Relaxed structures from a DFT study of an O vacancy in a stack of amorphous Al2O3 between W(110) electrodes with 6.2 more O per nm²

They can include metastable forms and reference structures, such as a clean host or a free molecule. Learned potentials proposed many of the starting structures, and made any amorphous part.

A periodic cell (Al66O112W80, net moment 0.9 μB), relaxed in r2SCAN:
258
Lattice="10.3903 0 0 -0.9665 10.9352 0 0.2203 -0.4904 27.9733" pbc="T T T"
W 0.654 0.273 -0.003
W 0.18 5.736 0.007
W 5.215 6.969 0.041
W 5.054 9.62 0.013
W 3.16 2.24 0.13
W 0.54 2.867 0.072
W 5.674 4.178 0.089
W 2.673 7.65 0.075
W 6.557 8.008 2.147
W 8.969 10.08 2.139
W 4.622 0.494 2.205
W 1.976 1.185 2.236
W 9.667 1.895 2.188
W 7.05 2.542 2.22
W 4.359 3.246 2.244
W 1.698 3.946 2.2
W 9.431 4.627 2.179
W 6.788 5.273 2.199
W 1.462 6.668 2.201
W 9.221 7.351 2.174
W 1.231 9.4 2.175
W 6.29 10.734 2.156
W 4.121 5.963 2.26
W 3.884 8.701 2.254
W 0.736 0.163 4.423
W 8.481 0.848 4.434
W 0.252 5.627 4.444
W 7.994 6.306 4.427
W 0.011 8.37 4.424
W 7.751 9.05 4.395
W 5.095 9.729 4.427
W 5.807 1.538 4.466
W 3.155 2.211 4.472
W 0.5 2.901 4.462
W 8.224 3.592 4.457
W 5.584 4.26 4.488
W 2.922 4.944 4.484
W 5.338 6.984 4.459
W 2.663 7.684 4.461
W 2.423 10.42 4.467
W 9.225 7.338 6.632
W 6.551 8.021 6.619
W 6.292 10.778 6.629
W 4.616 0.515 6.729
W 1.947 1.176 6.741
W 9.657 1.879 6.672
W 7.023 2.583 6.713
W 1.685 3.932 6.73
W 9.447 4.613 6.73
W 6.802 5.285 6.749
W 4.132 5.955 6.738
W 1.477 6.631 6.682
W 3.857 8.715 6.681
W 1.231 9.417 6.687
W 8.957 10.099 6.655
W 4.355 3.262 6.754
W 0.005 8.294 8.748
W 7.826 9.082 8.741
W 3.116 2.198 8.825
W 5.375 7.159 8.807
W 2.68 7.71 8.834
W 5.256 9.745 8.781
W 8.427 0.953 8.896
W 5.734 1.588 8.912
W 0.408 2.814 8.938
W 7.986 6.405 8.873
W 0.71 0.18 9.003
W 8.181 3.594 9.029
W 2.88 4.944 9.044
W 0.217 5.755 8.952
W 5.568 4.212 9.094
W 2.405 10.331 9.076
O 6.76 0.432 10.226
O 1.98 3.261 10.215
O 9.332 9.436 10.197
O 9.865 4.086 10.299
O 4.206 1.199 10.429
O 6.613 6.353 10.362
O 2.015 -0.15 10.542
O 10 1.258 10.452
O 4.213 4.63 10.582
O 1.607 5.654 10.556
O 7.024 3.671 10.715
O 2.655 8.84 10.827
Al 4.362 8.308 10.941
Al 0.812 4.286 11.518
Al 1.218 9.56 11.826
Al 6.855 -0.07 11.883
Al 8.716 9.575 11.855
Al 6.82 6.82 12.129
O 4.9 6.915 12.146
O 8.205 7.961 12.115
O 8.545 -0.074 12.236
Al 4.014 1.063 12.187
Al 4.253 5.257 12.18
O 5.248 9.271 12.18
Al 9.925 1.268 12.307
O 0.699 2.711 12.514
Al 7.277 3.963 12.452
O 0.656 7.969 12.471
O 8.009 5.566 12.596
O 0.335 5.517 12.767
Al 9.455 6.76 12.756
O -0.374 10.44 12.754
O 5.702 0.837 12.905
O 5.514 4.264 12.94
O 2.328 10.522 12.903
O 3.42 2.515 13.103
Al 1.728 6.724 13.211
O 2.891 5.358 13.288
Al 4.971 8.203 13.63
O 3.184 8.06 13.781
Al 1.772 2.569 13.88
O 6.41 7.215 14.039
Al 4.704 3.276 14.139
O 7.528 3.371 14.146
O 9.833 1.14 14.206
Al 2.43 9.519 14.393
O 9.246 7.394 14.467
Al 5.731 0.289 14.647
Al 0.703 -0.123 14.742
Al 8.448 1.959 14.83
O 5.363 9.533 14.799
O 2.003 1.137 14.903
O 0.805 9.296 14.977
O 1.396 3.754 15.147
O 1.463 6.617 15.058
O 4.866 1.852 15.177
Al 2.467 5.172 15.303
Al 7.676 7.292 15.253
O 4.069 4.367 15.369
O 7.128 1.012 15.545
O 3.266 10.539 15.547
Al 0.208 7.727 15.567
Al 7.686 4.283 15.756
O 8.988 3.137 16.049
Al 3.326 1.047 16.099
O 7.984 5.898 16.28
O 7.346 8.639 16.385
Al 0.224 3.536 16.517
O 6.242 3.718 16.524
Al 5.659 9.142 16.523
O -0.802 10.577 16.45
Al 6.091 1.98 16.733
Al 4.604 4.247 17.087
O 9.76 7.807 17.142
O 4.498 8.013 17.121
O 2.806 5.309 17.192
O 0.164 5.109 17.278
Al 8.723 9.287 17.336
O 0.719 2.308 17.534
O 4.349 2.256 17.462
O 2.535 0.47 17.595
Al 9.106 6.116 17.949
O 5.342 10.241 17.904
Al 0.666 0.645 17.966
Al 3.747 6.719 18.041
O 7.089 1.75 18.128
O 5.197 5.58 18.124
O 2.428 8.269 18.383
O 8.215 10.52 18.457
O 8.154 4.564 18.624
Al 1.469 5.276 18.591
Al 3.89 9.337 18.617
Al 3.552 1.271 18.778
Al 7.628 0.249 18.939
O 7.828 6.945 19.08
Al 6.611 5.406 19.247
Al 7.694 2.988 19.286
O 0.222 6.448 19.288
Al 1.01 8.077 19.436
O 2.939 6.043 19.53
O -0.027 9.41 19.61
O 4.22 -0.129 19.655
O 6.056 3.625 19.74
O 0.997 1.062 19.769
O 0.919 4.107 19.823
O 3.33 2.57 19.928
O 4.587 8.273 19.917
O 8.494 1.648 20.073
Al 1.58 2.601 20.369
O 6.177 10.548 20.607
Al 3.37 7.205 20.781
Al 0.903 -0.338 20.868
Al -0.189 5.235 20.853
Al 7.856 7.152 20.872
Al 4.819 3.189 20.96
O 6.459 6.014 20.972
O 1.795 7.975 21.074
O 8.947 4.114 21.338
Al 5.511 9.032 21.292
Al 4.032 0.061 21.471
Al 8.338 0.656 21.494
O 9.452 6.816 21.522
O 3.918 4.546 21.779
O 9.813 -0.287 21.868
O 2.284 0.161 21.945
O 4.835 1.614 21.875
O 7.172 8.478 21.863
O 1.119 5.555 22.045
O 1.656 2.756 22.144
O 4.377 7.148 22.245
O 4.018 9.65 22.15
O 6.162 3.76 22.329
Al 5.386 5.542 22.381
Al 0.724 7.319 22.383
Al 7.915 3.515 22.545
Al 2.31 4.379 22.513
O 7.605 1.737 22.672
Al 8.482 9.153 23.119
O -0.101 8.682 23.185
Al 5.895 2.04 23.285
Al 1.525 1.338 23.395
Al 3.631 8.417 23.509
O 2.164 7.247 23.72
O 5.915 5.854 24.058
O 7.574 10.434 24.148
O 0.015 2.16 24.2
O 2.565 4.536 24.246
O 5.706 0.505 24.25
O 3.087 1.652 24.27
O 8.04 3.833 24.295
O 0.939 -0.066 24.45
O 8.143 7.799 24.35
O 5.292 8.645 24.365
O 2.546 9.667 24.397
O 5.284 3.146 24.629
O -0.108 5.342 24.671
Al 0.788 9.263 24.753
Al 5.942 10.278 24.833
Al 4.067 0.314 24.911
Al 9.709 3.626 24.943
Al 1.577 6.032 24.927
Al 6.508 7.322 24.915
Al 3.544 3.248 24.991
Al 9.756 0.58 25.097
Al 6.495 4.489 25.212
Al 9.211 6.713 25.385
O 0.409 7.604 25.564
O 7.648 5.854 25.861
O 8.669 1.594 26.173
O 5.136 4.893 26.54
O 8.774 10.212 26.546
O 6.872 -0.336 26.603
O 2.779 3.031 26.555
O 2.172 5.754 26.601
O 6.335 7.937 26.638
O 1.036 9.692 26.629
O 4.258 0.512 26.652
O 10.196 3.607 26.682
W 8.354 2.951 27.847
W 0.233 7.87 27.751
W 8.631 0.372 27.87
W 3.211 4.481 27.942
W 8.21 5.783 27.906
W 8.106 8.442 27.924
W 5.941 1.025 27.96
W 2.647 9.781 27.961

A periodic cell (Al66O113W80), relaxed in r2SCAN:
259
Lattice="10.3903 0 0 -0.9665 10.9352 0 0.2203 -0.4904 27.9733" pbc="T T T"
W 0.65 0.27 -0.003
W 0.174 5.739 0.006
W 5.206 6.968 0.039
W 5.047 9.617 0.01
W 3.153 2.241 0.123
W 0.535 2.869 0.064
W 5.666 4.174 0.088
W 2.667 7.649 0.075
W 6.548 8.006 2.148
W 8.962 10.077 2.138
W 4.613 0.492 2.202
W 1.967 1.184 2.232
W 9.658 1.894 2.184
W 7.041 2.539 2.219
W 4.349 3.244 2.24
W 1.688 3.946 2.194
W 9.422 4.626 2.175
W 6.779 5.272 2.197
W 1.453 6.669 2.199
W 9.212 7.349 2.174
W 1.223 9.399 2.174
W 6.28 10.731 2.155
W 4.112 5.962 2.26
W 3.876 8.701 2.255
W 0.727 0.162 4.423
W 8.473 0.846 4.431
W 0.239 5.628 4.44
W 7.983 6.307 4.426
W 0 8.372 4.425
W 7.741 9.05 4.396
W 5.083 9.727 4.429
W 5.797 1.535 4.462
W 3.146 2.205 4.466
W 0.49 2.901 4.454
W 8.212 3.591 4.453
W 5.573 4.258 4.484
W 2.912 4.944 4.478
W 5.327 6.984 4.461
W 2.651 7.684 4.462
W 2.411 10.418 4.468
W 9.212 7.341 6.633
W 6.536 8.022 6.623
W 6.283 10.781 6.627
W 4.605 0.512 6.729
W 1.935 1.173 6.743
W 9.648 1.883 6.671
W 7.016 2.581 6.708
W 4.341 3.254 6.74
W 1.671 3.926 6.707
W 9.434 4.616 6.719
W 4.113 5.959 6.738
W 1.462 6.632 6.679
W 3.841 8.715 6.688
W 1.22 9.412 6.696
W 8.948 10.103 6.66
W 6.787 5.286 6.751
W 7.819 9.098 8.744
W 3.11 2.192 8.826
W 5.365 7.175 8.813
W -0.015 8.296 8.76
W 5.255 9.753 8.779
W 8.417 0.973 8.896
W 5.718 1.576 8.922
W 0.186 5.738 8.947
W 7.972 6.435 8.885
W 2.651 7.717 8.86
W 0.703 0.185 9.022
W 0.408 2.818 8.952
W 8.175 3.627 9.014
W 5.545 4.187 9.045
W 2.83 4.919 8.998
W 2.391 10.327 9.095
O 6.763 0.432 10.233
O 1.998 3.285 10.2
O 9.301 9.444 10.194
O 9.872 4.106 10.305
O 4.197 1.19 10.438
O 9.995 1.316 10.431
O 6.641 6.437 10.372
O 1.998 -0.182 10.546
O 4.193 4.737 10.476
O 1.599 5.673 10.51
O 6.996 3.763 10.612
O 2.671 8.864 10.816
Al 4.377 8.331 10.966
Al 0.827 4.302 11.543
Al 6.904 -0.048 11.908
Al 1.229 9.578 11.896
Al 8.772 9.557 11.904
Al 4.22 5.291 12.112
O 4.896 6.946 12.137
O 8.237 7.931 12.126
O 8.6 -0.099 12.18
Al 4.073 1.103 12.229
Al 6.835 6.786 12.176
O 5.272 9.298 12.177
Al 9.785 1.44 12.326
Al 7.276 3.906 12.439
O 0.773 2.728 12.499
O 0.703 7.939 12.454
O 8.025 5.519 12.615
O 8.352 2.486 12.694
O 5.487 4.29 12.688
O 0.361 5.514 12.78
Al 9.47 6.731 12.787
O -0.302 10.326 12.801
O 5.754 0.861 12.921
O 2.393 10.536 12.913
O 3.543 2.557 13.132
O 2.905 5.376 13.263
Al 1.753 6.74 13.255
Al 4.99 8.232 13.634
Al 1.882 2.573 13.847
O 3.21 8.085 13.803
O 6.431 7.232 14.036
Al 5.012 3.368 14.149
O 9.834 1.117 14.189
O 6.888 3.53 14.35
Al 2.465 9.55 14.435
Al 8.372 2.111 14.508
O 9.279 7.36 14.494
Al 0.695 -0.105 14.714
Al 5.765 0.334 14.673
O 5.378 9.561 14.804
O 2.037 1.121 14.854
O 0.846 9.28 14.997
O 1.515 6.595 15.083
O 4.877 1.889 15.218
O 1.533 3.726 15.164
Al 2.58 5.163 15.285
Al 7.695 7.316 15.265
O 4.245 4.468 15.361
O 7.184 1.108 15.468
O 9.018 3.424 15.554
Al 0.253 7.715 15.589
O 3.294 10.57 15.598
Al 7.562 4.363 15.781
Al 3.341 1.108 16.072
O 7.919 5.955 16.345
Al 0.166 3.589 16.365
O 7.358 8.664 16.381
O -0.782 10.552 16.427
Al 5.668 9.141 16.523
Al 6.132 2.004 16.716
O 6.313 3.742 16.8
Al 4.634 4.259 17.133
O 4.492 8.017 17.111
O 0.161 5.123 17.236
O 2.841 5.277 17.191
O 9.777 7.805 17.153
Al 8.749 9.292 17.322
O 0.292 2.319 17.45
O 4.369 2.293 17.488
O 2.442 0.657 17.558
Al 0.551 0.704 17.91
Al 9.107 6.125 17.948
O 5.369 10.217 17.917
Al 3.749 6.72 18.041
O 7.122 1.705 18.108
O 5.192 5.611 18.186
O 2.421 8.283 18.373
O 8.254 10.533 18.453
Al 1.458 5.264 18.553
Al 3.893 9.336 18.599
O 8.204 4.574 18.68
Al 3.537 1.307 18.756
Al 7.651 0.228 18.93
O 7.83 6.955 19.091
Al 7.697 2.969 19.23
Al 6.63 5.405 19.258
O 0.224 6.436 19.282
Al 1.009 8.07 19.431
O 2.913 6.056 19.519
O 4.194 -0.118 19.615
O -0.046 9.38 19.646
O 0.975 1.087 19.733
O 6.081 3.614 19.751
O 0.93 4.1 19.802
O 3.324 2.571 19.945
O 4.58 8.28 19.916
O 8.494 1.666 20.081
Al 1.571 2.599 20.378
O 6.188 10.55 20.602
Al 0.886 -0.314 20.834
Al -0.174 5.235 20.838
Al 3.365 7.204 20.771
Al 4.826 3.185 20.948
Al 7.866 7.16 20.872
O 6.48 6.01 20.991
O 1.802 7.987 21.075
Al 5.511 9.041 21.278
Al 4.021 0.067 21.438
O 9.022 4.114 21.427
Al 8.336 0.67 21.488
O 9.463 6.822 21.52
O 3.93 4.543 21.777
O 9.814 -0.27 21.872
O 2.271 0.176 21.925
O 4.836 1.611 21.869
O 7.172 8.484 21.866
O 1.142 5.571 22.03
O 4.014 9.663 22.138
O 1.65 2.764 22.152
O 4.369 7.147 22.244
O 6.168 3.758 22.344
Al 5.392 5.543 22.376
Al 0.718 7.327 22.363
Al 2.317 4.385 22.499
Al 7.923 3.508 22.551
O 7.604 1.73 22.687
Al 8.48 9.161 23.105
O -0.109 8.678 23.193
Al 5.892 2.045 23.277
Al 1.52 1.333 23.38
Al 3.623 8.425 23.49
O 2.153 7.263 23.731
O 5.91 5.859 24.063
O 0.012 2.157 24.209
O 2.563 4.541 24.24
O 7.576 10.432 24.158
O 5.703 0.514 24.255
O 3.078 1.651 24.267
O 8.032 3.825 24.312
O 8.131 7.799 24.346
O 5.282 8.655 24.363
O 2.543 9.672 24.394
O 0.94 -0.066 24.453
O 5.274 3.147 24.634
O -0.108 5.346 24.666
Al 0.787 9.258 24.738
Al 5.937 10.286 24.825
Al 4.063 0.317 24.902
Al 9.709 3.632 24.93
Al 1.579 6.029 24.913
Al 6.492 7.337 24.9
Al 3.532 3.245 24.98
Al 9.755 0.581 25.091
Al 6.489 4.491 25.199
Al 9.202 6.711 25.356
O 0.387 7.611 25.574
O 7.658 5.844 25.868
O 8.665 1.584 26.184
O 5.139 4.894 26.544
O 6.866 -0.341 26.603
O 4.249 0.51 26.65
O 2.767 3.032 26.551
O 2.162 5.758 26.598
O 6.327 7.927 26.637
O 1.033 9.684 26.633
O 8.772 10.207 26.554
O 10.176 3.613 26.681
W 0.223 7.871 27.735
W 8.346 2.943 27.843
W 8.623 0.364 27.871
W 3.204 4.481 27.937
W 8.207 5.782 27.898
W 8.096 8.438 27.925
W 5.933 1.022 27.955
W 2.643 9.782 27.96

A periodic cell (Al66O112W80), relaxed in HSE06:
258
Lattice="10.3903 0 0 -0.9665 10.9352 0 0.2203 -0.4904 27.9733" pbc="T T T"
W 0.653 0.267 0.013
W 5.723 1.512 0.003
W 0.186 5.727 0.013
W 5.061 9.621 0.028
W 2.425 10.274 -0.001
W 3.169 2.242 0.143
W 0.541 2.867 0.092
W 5.685 4.19 0.101
W 5.221 6.979 0.056
W 2.68 7.645 0.088
W 8.975 10.083 2.146
W 4.63 0.498 2.213
W 1.986 1.188 2.242
W 9.672 1.899 2.196
W 7.061 2.548 2.226
W 1.702 3.948 2.208
W 9.439 4.631 2.187
W 6.795 5.274 2.203
W 1.464 6.668 2.206
W 9.225 7.351 2.181
W 6.562 8.012 2.151
W 1.238 9.404 2.179
W 6.294 10.734 2.163
W 4.363 3.249 2.251
W 4.125 5.963 2.263
W 3.886 8.703 2.26
W 0.737 0.161 4.423
W 8.484 0.848 4.441
W 0.257 5.624 4.447
W 7.998 6.304 4.426
W 0.015 8.366 4.424
W 7.751 9.051 4.399
W 5.1 9.73 4.426
W 5.812 1.539 4.47
W 3.158 2.213 4.473
W 0.505 2.9 4.466
W 8.225 3.592 4.461
W 5.588 4.259 4.49
W 2.925 4.943 4.488
W 5.34 6.983 4.46
W 2.667 7.686 4.462
W 2.426 10.421 4.47
W 9.229 7.332 6.623
W 6.551 8.02 6.617
W 8.956 10.092 6.646
W 6.29 10.772 6.637
W 4.619 0.513 6.724
W 1.955 1.175 6.743
W 9.653 1.873 6.671
W 7.019 2.581 6.717
W 1.685 3.931 6.736
W 9.448 4.607 6.731
W 6.805 5.286 6.74
W 4.137 5.953 6.734
W 1.482 6.622 6.682
W 3.858 8.714 6.678
W 1.235 9.417 6.676
W 4.357 3.266 6.761
W 0.006 8.285 8.717
W 7.823 9.058 8.73
W 3.125 2.205 8.816
W 7.977 6.381 8.848
W 5.367 7.145 8.797
W 2.693 7.709 8.81
W 5.253 9.74 8.796
W 8.423 0.924 8.897
W 5.726 1.578 8.889
W 0.406 2.81 8.918
W 0.696 0.179 8.976
W 8.188 3.555 9.013
W 0.222 5.756 8.952
W 5.582 4.248 9.129
W 2.902 4.945 9.072
W 2.415 10.329 9.063
O 6.741 0.449 10.217
O 1.96 3.245 10.21
O 9.369 9.415 10.159
O 9.845 4.041 10.28
O 6.566 6.243 10.33
O 4.196 1.198 10.417
O 2.007 -0.14 10.5
O 9.996 1.213 10.467
O 4.21 4.575 10.629
O 1.59 5.627 10.571
O 7.029 3.59 10.749
O 2.627 8.821 10.785
Al 4.333 8.289 10.928
Al 0.784 4.253 11.482
Al 1.15 9.506 11.724
Al 8.587 9.587 11.729
Al 6.792 -0.095 11.859
O 4.877 6.879 12.143
Al 6.762 6.85 12.069
O 8.147 7.97 12.064
O 8.489 -0.006 12.219
Al 3.958 1.035 12.165
Al 4.219 5.22 12.216
O 5.209 9.245 12.196
Al 10.082 1.099 12.277
Al 7.152 4.045 12.41
O 0.636 7.926 12.447
O 0.631 2.667 12.529
O 7.918 5.601 12.623
O 0.249 5.475 12.734
Al 9.414 6.778 12.705
O -0.44 10.379 12.66
O 2.249 10.479 12.829
O 5.639 0.805 12.917
O 3.382 2.474 13.147
O 5.466 4.23 13.059
Al 1.665 6.635 13.164
O 2.832 5.285 13.285
Al 4.936 8.187 13.642
O 3.158 7.99 13.747
Al 1.725 2.58 13.889
O 7.729 3.222 13.864
O 6.368 7.225 14.041
O 9.783 1.034 14.163
Al 4.619 3.235 14.243
Al 2.342 9.428 14.263
O 9.191 7.42 14.41
Al 0.64 -0.184 14.748
Al 5.658 0.243 14.65
O 1.904 1.087 14.832
Al 8.451 1.883 14.817
O 5.347 9.52 14.822
O 0.737 9.26 14.918
O 1.386 6.583 15.004
O 1.358 3.721 15.192
Al 7.643 7.298 15.227
O 4.729 1.765 15.283
O 3.967 4.339 15.445
Al 2.388 5.174 15.381
O 3.174 10.414 15.434
O 7.069 1.024 15.489
Al 7.734 4.288 15.478
Al 0.147 7.694 15.515
O 8.971 3.148 15.927
Al 3.224 0.877 15.961
O 6.26 3.693 16.175
O 7.981 5.852 16.162
O 7.35 8.639 16.387
Al 0.163 3.511 16.546
Al 5.674 9.164 16.54
O -0.754 10.527 16.482
Al 6.157 2.003 16.745
Al 4.743 4.217 17.059
O 9.733 7.763 17.105
O 2.721 5.468 17.193
O 4.541 8.051 17.195
O 0.141 5.08 17.299
Al 8.733 9.255 17.352
O 0.511 2.237 17.546
O 2.616 0.665 17.572
O 4.615 2.466 17.643
Al 9.105 6.1 17.941
O 5.352 10.322 17.879
Al 0.61 0.616 18.041
Al 3.761 6.732 18.044
O 7.246 1.825 18.076
O 5.234 5.565 18.084
O 2.458 8.328 18.419
O 8.242 10.521 18.454
O 8.157 4.596 18.605
Al 1.479 5.325 18.595
Al 3.928 9.372 18.641
Al 3.695 1.392 18.749
Al 7.675 0.304 18.945
O 7.842 6.96 19.077
Al 7.773 3.029 19.326
Al 6.628 5.415 19.262
O 0.247 6.486 19.277
O 2.984 6.079 19.545
Al 1.042 8.111 19.453
O 4.265 -0.059 19.638
O 0.023 9.475 19.57
O 0.999 1.094 19.797
O 6.126 3.643 19.782
O 0.956 4.131 19.824
O 4.619 8.318 19.94
O 3.36 2.6 19.963
O 8.516 1.643 20.088
Al 1.617 2.62 20.392
O 6.208 10.563 20.603
Al 3.395 7.253 20.788
Al 0.935 -0.311 20.883
Al -0.172 5.246 20.857
Al 7.868 7.167 20.876
Al 4.859 3.224 20.991
O 6.466 6.041 20.976
O 1.803 7.991 21.09
O 8.935 4.117 21.285
Al 5.534 9.062 21.314
Al 4.059 0.104 21.462
Al 8.36 0.657 21.515
O 9.468 6.821 21.513
O 3.94 4.572 21.803
O 9.839 -0.286 21.874
O 2.314 0.185 21.948
O 4.868 1.643 21.89
O 7.197 8.495 21.871
O 1.122 5.558 22.062
O 1.673 2.778 22.166
O 4.032 9.684 22.154
O 6.18 3.791 22.349
O 4.396 7.182 22.255
Al 5.4 5.572 22.402
Al 0.745 7.323 22.404
Al 7.931 3.537 22.541
Al 2.331 4.4 22.538
O 7.623 1.76 22.67
Al 8.503 9.162 23.144
O -0.086 8.684 23.199
Al 5.918 2.059 23.308
Al 1.547 1.357 23.426
Al 3.65 8.443 23.522
O 2.179 7.259 23.73
O 5.926 5.869 24.078
O 0.036 2.167 24.229
O 7.595 10.451 24.16
O 5.73 0.521 24.27
O 3.111 1.667 24.29
O 8.065 3.852 24.288
O 2.584 4.553 24.268
O 8.162 7.811 24.372
O 5.314 8.664 24.375
O 2.565 9.68 24.416
O 0.959 -0.061 24.461
O 5.305 3.162 24.642
O -0.097 5.347 24.697
Al 0.808 9.265 24.77
Al 4.09 0.327 24.931
Al 6.529 7.33 24.94
Al 5.965 10.292 24.856
Al 3.567 3.267 25.016
Al 9.717 3.632 24.972
Al 1.582 6.05 24.953
Al 9.782 0.589 25.128
Al 6.515 4.497 25.241
Al 9.226 6.723 25.425
O 0.437 7.602 25.577
O 7.647 5.873 25.872
O 8.678 1.596 26.19
O 6.884 -0.329 26.628
O 2.799 3.036 26.573
O 5.117 4.895 26.57
O 2.174 5.754 26.628
O 8.775 10.213 26.571
O 4.272 0.512 26.676
O 10.213 3.599 26.706
O 6.338 7.947 26.661
O 1.032 9.679 26.653
W 0.247 7.876 27.767
W 8.632 0.382 27.877
W 8.364 2.951 27.856
W 8.217 5.8 27.915
W 8.114 8.448 27.929
W 3.218 4.483 27.951
